Relaxed surfaces of Au5Cu9 (C2/m)

Miller indices refer to the conventional cell with roughly a = 27.2 Å, b = 3.9 Å, c = 5.3 Å, beta = 136.6°. A slab's termination, or an adsorbate's site, needn't be the most stable one. Unless it was free, the lattice is the bulk crystal's, which may come from another functional.

A (710) slab (25 Au and 45 Cu atoms), relaxed in r2SCAN:
70
Lattice="5.3307 0 0 -0.9927 16.4003 0 0 0 23.1623" pbc="T T F"
Au 2.586 1.496 7.046
Au 4.051 3.923 7.039
Au 0.189 6.295 7.097
Cu -0.015 1.484 7.158
Cu 1.439 3.909 7.158
Cu 2.905 6.325 7.245
Au 1.639 8.664 7.247
Cu 2.988 15.549 7.241
Cu 4.274 8.598 7.337
Cu 1.626 13.133 7.321
Au 4.29 13.222 7.252
Cu 0.225 15.601 7.279
Cu 0.333 10.946 7.383
Cu 2.93 10.933 7.375
Cu 1.404 0.73 9.3
Au 0.199 3.119 9.347
Cu 2.881 3.142 9.328
Au 4.063 0.744 9.359
Au 1.673 5.492 9.42
Cu 4.288 5.487 9.361
Cu 2.981 7.777 9.433
Cu 0.297 12.416 9.449
Cu 2.953 12.387 9.421
Au 1.602 14.738 9.356
Cu 4.325 14.753 9.374
Cu 0.329 7.794 9.451
Cu 1.641 10.071 9.458
Au 4.309 10.085 9.481
Cu 3.028 4.616 11.537
Au 1.72 2.315 11.57
Cu 4.319 2.284 11.561
Cu 0.366 4.646 11.579
Cu 1.673 6.932 11.581
Au 4.338 6.932 11.581
Cu 0.318 9.247 11.626
Cu 2.979 9.218 11.584
Au 1.626 11.548 11.592
Cu 4.357 11.579 11.601
Cu 0.43 13.915 11.561
Au 3.093 13.947 11.596
Au -0.74 16.316 11.566
Cu 1.923 16.348 11.601
Cu 3.048 1.447 13.714
Cu 0.393 1.476 13.741
Cu 1.705 3.792 13.704
Au 4.367 3.778 13.682
Cu 0.364 6.086 13.73
Cu 3.017 6.069 13.712
Au 1.672 8.371 13.742
Cu 4.388 8.376 13.801
Cu 0.464 10.721 13.835
Au 3.147 10.744 13.815
Au -0.718 13.119 13.803
Au 0.751 15.526 13.806
Cu 3.358 15.511 13.789
Cu 1.941 13.133 13.862
Cu 1.719 0.73 15.842
Cu 0.416 2.93 15.788
Cu 3.012 2.918 15.78
Cu 4.402 5.265 15.825
Au 4.386 0.641 15.91
Au 1.706 5.199 15.916
Cu 0.44 7.539 15.918
Cu -0.635 14.715 15.921
Cu 2.128 14.662 15.883
Cu 1.907 9.955 16.004
Cu 3.36 12.379 16.005
Au 3.156 7.568 16.065
Au 4.625 9.941 16.123
Au 0.76 12.367 16.116

A (71-2) slab (25 Au and 45 Cu atoms), relaxed in r2SCAN:
70
Lattice="9.3581 0 0 -2.1458 9.3743 0 0 0 23.1868" pbc="T T F"
Au 1.509 2.601 7.092
Au 3.925 4.006 7.06
Au 6.346 5.373 7.13
Cu 6.191 2.673 7.217
Cu -0.748 4.048 7.216
Au -0.588 6.774 7.245
Cu 1.454 0.012 7.34
Au 6.208 0.021 7.254
Cu 3.894 1.349 7.276
Cu 8.574 1.288 7.295
Cu 1.663 5.451 7.254
Cu 3.991 6.769 7.302
Cu 6.428 8.131 7.348
Cu 1.754 8.036 7.388
Cu 3.075 2.747 9.321
Au 7.707 2.697 9.318
Cu 5.441 4.082 9.309
Au 3.046 0.108 9.444
Cu 7.729 0.09 9.434
Cu 0.709 1.388 9.384
Cu 5.384 1.419 9.378
Au 0.766 4.102 9.38
Au 3.179 5.471 9.433
Cu 7.849 5.506 9.394
Cu 0.862 6.846 9.454
Au 5.595 6.862 9.504
Cu -1.432 8.147 9.467
Cu 3.248 8.195 9.49
Cu 2.208 1.527 11.544
Cu 6.89 1.465 11.537
Au 4.545 2.796 11.469
Cu 4.555 0.196 11.593
Au 9.234 0.196 11.593
Cu -0.113 2.822 11.553
Cu 2.285 4.163 11.556
Au 6.951 4.2 11.55
Au 0.012 5.566 11.637
Cu 4.679 5.604 11.63
Cu 7.077 6.944 11.633
Cu 4.756 8.239 11.643
Cu 0.073 8.301 11.649
Au 2.419 6.97 11.718
Au 6.064 0.284 13.743
Cu 3.716 1.571 13.696
Cu 8.395 1.619 13.72
Au 1.369 2.904 13.683
Cu 6.102 2.92 13.733
Cu 1.38 0.302 13.753
Cu -0.885 4.261 13.793
Au 3.785 4.295 13.754
Au 6.198 5.664 13.807
Cu 1.58 8.347 13.809
Cu 6.255 8.378 13.803
Cu 1.523 5.684 13.878
Cu 3.889 7.02 13.865
Au -0.743 7.069 13.869
Cu 7.656 0.38 15.846
Cu 0.536 1.635 15.839
Cu 5.209 1.73 15.799
Au 2.901 0.371 15.933
Cu 2.972 2.997 15.885
Au 7.552 2.992 15.942
Cu 5.3 4.315 15.933
Cu 3.07 8.417 15.911
Cu -1.611 8.478 15.892
Cu 7.712 5.718 15.971
Cu 0.772 7.093 15.969
Au 0.618 4.393 16.057
Au 3.039 5.76 16.127
Au 5.454 7.165 16.095

A (100) slab (10 Au and 18 Cu atoms), relaxed in r2SCAN:
28
Lattice="3.8457 0 0 0 5.3307 0 0 0 31.5874" pbc="T T F"
Au 0 0.129 7.172
Cu 0 2.919 7.336
Cu 1.923 4.245 8.442
Au 1.923 1.64 8.496
Cu 0 2.966 9.844
Cu 0 0.32 9.856
Cu 1.923 1.642 11.1
Au 1.923 4.315 11.105
Cu 0 0.311 12.426
Cu 0 2.975 12.386
Au 1.923 1.634 13.692
Cu 1.923 4.354 13.725
Cu 0 0.433 15.062
Au 0 3.095 15.114
Cu 1.923 1.92 16.525
Au 1.923 4.589 16.473
Au 0 0.719 17.896
Cu 0 3.33 17.862
Cu 1.923 2.042 19.161
Cu 1.923 4.708 19.201
Cu 0 0.711 20.487
Au 0 3.368 20.482
Cu 1.923 2.033 21.731
Cu 1.923 4.717 21.744
Au 0 0.712 23.091
Cu 0 3.439 23.145
Cu 1.923 4.764 24.251
Au 1.923 2.224 24.415

A (010) slab (30 Au and 54 Cu atoms), relaxed in r2SCAN:
84
Lattice="5.3307 0 0 -1.9853 18.7402 0 0 0 23.8342" pbc="T T F"
Au 0.215 5.417 6.996
Au 3.13 13.323 6.996
Au 2.63 2.605 7.072
Cu 2.869 5.412 7.139
Cu 0.476 13.328 7.139
Au 0.716 16.135 7.072
Au 0 0 7.169
Cu 0.021 2.642 7.198
Cu 3.324 16.099 7.198
Cu 2.665 0 7.288
Cu 0.333 8.091 7.252
Cu 3.021 8.083 7.274
Cu 3.013 10.65 7.252
Cu 0.324 10.657 7.274
Cu 1.32 1.335 9.018
Cu 3.979 1.305 9.027
Cu 1.416 3.995 8.96
Au 4.089 4.031 8.988
Cu 4.31 6.727 9.014
Au 1.693 6.759 9.044
Cu -0.964 12.013 9.014
Au 1.653 11.981 9.044
Au -0.744 14.709 8.988
Cu 1.929 14.745 8.96
Cu -0.634 17.435 9.027
Cu 2.026 17.406 9.018
Au -0.993 9.37 9.118
Cu 1.673 9.37 9.084
Au 0 0 10.939
Cu 2.665 0 10.907
Cu 0.009 2.634 10.909
Au 2.614 2.615 10.933
Cu 2.907 5.401 10.95
Cu 0.439 13.339 10.95
Au 0.732 16.125 10.933
Cu 3.336 16.107 10.909
Au 0.236 5.372 10.959
Cu 3.022 8.038 10.994
Cu 0.374 8.093 10.994
Cu 2.971 10.648 10.994
Cu 0.323 10.703 10.994
Au 3.109 13.368 10.959
Cu 1.316 1.333 12.84
Cu 3.964 1.277 12.841
Cu 2.029 17.408 12.84
Cu -0.619 17.463 12.841
Cu 1.431 3.969 12.884
Au 4.102 3.998 12.875
Cu 4.329 6.737 12.925
Au 1.724 6.755 12.902
Au -0.993 9.37 12.895
Cu 1.673 9.37 12.928
Cu -0.984 12.004 12.925
Au 1.621 11.985 12.902
Au -0.757 14.742 12.875
Cu 1.914 14.771 12.884
Au 0 0 14.716
Cu 2.665 0 14.75
Cu 0.028 2.643 14.82
Au 2.645 2.611 14.79
Au 0.249 5.339 14.846
Cu 3.018 8.036 14.816
Cu 0.359 8.065 14.807
Cu 0.327 10.705 14.816
Cu 2.987 10.675 14.807
Au 3.096 13.401 14.846
Au 0.7 16.129 14.79
Cu 3.317 16.097 14.82
Cu 2.922 5.375 14.874
Cu 0.423 13.365 14.874
Cu 1.673 9.37 16.546
Cu 1.317 1.287 16.561
Cu 4.005 1.279 16.583
Cu 4.317 6.729 16.637
Cu -0.972 12.012 16.637
Cu -0.66 17.461 16.583
Cu 2.029 17.453 16.561
Cu 1.469 3.958 16.695
Au -0.993 9.37 16.665
Cu 1.877 14.782 16.695
Au 4.123 3.953 16.839
Au 1.708 6.765 16.762
Au 1.637 11.975 16.762
Au -0.778 14.787 16.839
